Relaxed structures from a DFT study of S on Si's site next to interstitial O in Si (Fd-3m)

They can include metastable forms, forms that only their symmetry keeps from distorting, and reference structures, such as a clean host or a free molecule. Many lattices were held, and may come from another functional. Learned potentials proposed many of the starting structures, and made any amorphous part.

A supercell with the defect (1 O, 1 S and 215 Si atoms), relaxed in r2SCAN:
217
Lattice="16.3327 0 0 0 0 16.3327 0 -16.3327 0" pbc="T T T"
Si 3.281 -1.919 0.385
Si 0.922 -15.893 0.569
O 2.12 -0.76 0.585
Si 6.122 -15.667 0.667
Si 11.576 -15.655 0.685
Si 14.355 -12.996 0.706
Si 3.394 -12.938 0.675
Si 8.846 -12.93 0.684
Si 0.682 -10.216 0.685
Si 6.125 -10.21 0.682
Si 11.579 -10.219 0.689
Si 3.402 -7.484 0.681
Si 8.822 -7.461 0.684
Si 14.291 -7.485 0.684
Si 0.696 -4.762 0.666
Si 11.571 -4.764 0.682
Si 6.035 -4.674 0.68
Si 8.844 -2.041 0.681
Si 14.299 -2.032 0.673
Si 15.796 -14.437 1.979
Si 4.719 -14.342 2.029
Si 10.212 -14.291 2.042
Si 2.042 -11.58 2.049
Si 7.469 -11.585 2.047
Si 12.961 -11.6 2.036
Si 15.653 -8.85 2.042
Si 4.763 -8.845 2.04
Si 10.202 -8.84 2.038
Si 2.04 -6.12 2.04
Si 7.434 -6.073 2.024
Si 12.947 -6.107 2.047
Si 10.206 -3.402 2.04
Si 15.703 -3.359 2.026
Si 4.601 -3.239 1.991
Si 7.482 -0.678 2.04
Si 12.94 -0.681 2.047
S 1.51 -0.151 3.089
Si 8.846 -15.652 3.401
Si 14.335 -15.671 3.393
Si 0.699 -12.977 3.393
Si 6.092 -12.961 3.405
Si 11.581 -12.937 3.403
Si 3.402 -10.208 3.4
Si 8.842 -10.212 3.402
Si 14.298 -10.221 3.403
Si 0.679 -7.485 3.401
Si 6.119 -7.471 3.393
Si 11.573 -7.481 3.401
Si 8.831 -4.758 3.393
Si 3.391 -4.727 3.378
Si 14.322 -4.731 3.404
Si 6.087 -2.03 3.378
Si 11.569 -2.041 3.4
Si 3.442 -15.579 3.617
Si 0.606 -2.082 3.613
Si 12.959 -14.303 4.746
Si 15.664 -11.599 4.745
Si 4.757 -6.098 4.741
Si 7.459 -3.395 4.74
Si 7.484 -14.292 4.764
Si 4.765 -11.56 4.766
Si 10.214 -11.57 4.759
Si 12.931 -8.852 4.759
Si 2.041 -8.846 4.76
Si 7.487 -8.834 4.752
Si 10.195 -6.126 4.752
Si 15.653 -6.123 4.764
Si 2.064 -3.434 4.825
Si 12.922 -3.403 4.767
Si 4.796 -0.704 4.828
Si 10.208 -0.679 4.76
Si 2.053 -14.198 4.899
Si 15.56 -0.693 4.897
Si 11.576 -15.649 6.114
Si 8.846 -12.925 6.12
Si 14.296 -12.935 6.126
Si 0.677 -10.217 6.112
Si 6.13 -10.195 6.114
Si 11.569 -10.208 6.125
Si 3.397 -7.467 6.107
Si 8.846 -7.486 6.122
Si 14.285 -7.486 6.12
Si 6.121 -4.761 6.12
Si 11.555 -4.77 6.114
Si 8.827 -2.037 6.106
Si 0.665 -15.638 6.175
Si 6.137 -15.633 6.157
Si 3.422 -12.849 6.207
Si 0.66 -4.775 6.156
Si 14.209 -2.06 6.206
Si 3.401 -2.043 6.173
Si 4.77 -14.27 7.512
Si 10.216 -14.286 7.472
Si 15.64 -14.279 7.523
Si 7.488 -11.559 7.479
Si 12.932 -11.57 7.482
Si 2.03 -11.523 7.531
Si 15.647 -8.856 7.471
Si 4.761 -8.83 7.467
Si 10.208 -8.846 7.485
Si 2.037 -6.133 7.496
Si 7.485 -6.123 7.48
Si 12.92 -6.127 7.479
Si 4.773 -3.412 7.504
Si 10.191 -3.399 7.467
Si 15.631 -3.408 7.512
Si 2.032 -0.671 7.517
Si 7.496 -0.676 7.497
Si 12.885 -0.669 7.53
Si 8.864 -15.646 8.843
Si 11.569 -12.929 8.845
Si 8.848 -10.207 8.848
Si 14.29 -10.209 8.846
Si 0.673 -7.504 8.842
Si 6.125 -7.486 8.84
Si 11.567 -7.488 8.848
Si 8.847 -4.764 8.84
Si 3.406 -15.643 8.86
Si 14.275 -15.648 8.869
Si 0.675 -12.915 8.869
Si 6.14 -12.914 8.857
Si 3.406 -10.172 8.858
Si 3.401 -4.771 8.853
Si 14.274 -4.78 8.856
Si 0.67 -2.045 8.86
Si 6.131 -2.041 8.853
Si 11.533 -2.046 8.856
Si 2.041 -14.283 10.214
Si 7.51 -14.28 10.2
Si 12.92 -14.285 10.222
Si 10.211 -11.568 10.208
Si 15.646 -11.559 10.222
Si 4.769 -11.546 10.201
Si 2.038 -8.843 10.216
Si 7.486 -8.845 10.206
Si 12.929 -8.849 10.208
Si 4.766 -6.133 10.206
Si 10.206 -6.125 10.206
Si 15.641 -6.149 10.199
Si 2.04 -3.408 10.208
Si 7.494 -3.404 10.206
Si 12.907 -3.408 10.2
Si 4.77 -0.678 10.208
Si 10.205 -0.677 10.216
Si 15.645 -0.68 10.214
Si 6.147 -15.645 11.546
Si 0.672 -4.787 11.546
Si 0.681 -15.653 11.57
Si 11.566 -15.653 11.579
Si 3.408 -12.909 11.554
Si 8.858 -12.927 11.578
Si 14.288 -12.927 11.577
Si 0.68 -10.206 11.579
Si 6.129 -10.203 11.575
Si 11.57 -10.21 11.571
Si 3.405 -7.497 11.565
Si 8.847 -7.486 11.569
Si 14.288 -7.498 11.578
Si 6.134 -4.773 11.557
Si 11.563 -4.768 11.575
Si 3.403 -2.043 11.563
Si 8.858 -2.044 11.564
Si 14.269 -2.048 11.553
Si 4.788 -14.27 12.885
Si 10.215 -14.288 12.944
Si 15.653 -14.291 12.93
Si 2.044 -11.57 12.933
Si 7.492 -11.565 12.933
Si 12.93 -11.568 12.939
Si 15.649 -8.855 12.944
Si 4.765 -8.847 12.937
Si 10.209 -8.848 12.929
Si 2.034 -6.15 12.903
Si 7.488 -6.127 12.932
Si 12.927 -6.13 12.933
Si 4.774 -3.412 12.904
Si 10.209 -3.403 12.937
Si 15.631 -3.426 12.884
Si 2.045 -0.683 12.924
Si 7.512 -0.672 12.902
Si 12.931 -0.683 12.933
Si 3.441 -15.627 14.231
Si 3.42 -4.812 14.233
Si 0.655 -2.081 14.23
Si 6.173 -2.059 14.233
Si 8.849 -15.652 14.296
Si 14.295 -15.652 14.291
Si 0.68 -12.934 14.292
Si 6.128 -12.929 14.287
Si 11.58 -12.934 14.307
Si 3.403 -10.212 14.298
Si 8.852 -10.207 14.295
Si 14.294 -10.22 14.308
Si 0.68 -7.489 14.296
Si 6.128 -7.485 14.298
Si 11.568 -7.491 14.295
Si 8.846 -4.768 14.298
Si 14.29 -4.767 14.287
Si 11.572 -2.043 14.298
Si 2.024 -3.48 15.536
Si 4.843 -0.662 15.537
Si 2.074 -14.296 15.612
Si 15.659 -0.711 15.61
Si 7.484 -14.288 15.655
Si 12.948 -14.294 15.665
Si 4.768 -11.575 15.656
Si 10.212 -11.569 15.658
Si 15.655 -11.587 15.665
Si 2.041 -8.85 15.657
Si 7.489 -8.847 15.655
Si 12.93 -8.85 15.658
Si 4.761 -6.12 15.65
Si 10.209 -6.127 15.655
Si 15.65 -6.124 15.654
Si 7.482 -3.4 15.65
Si 12.937 -3.406 15.656
Si 10.211 -0.68 15.656
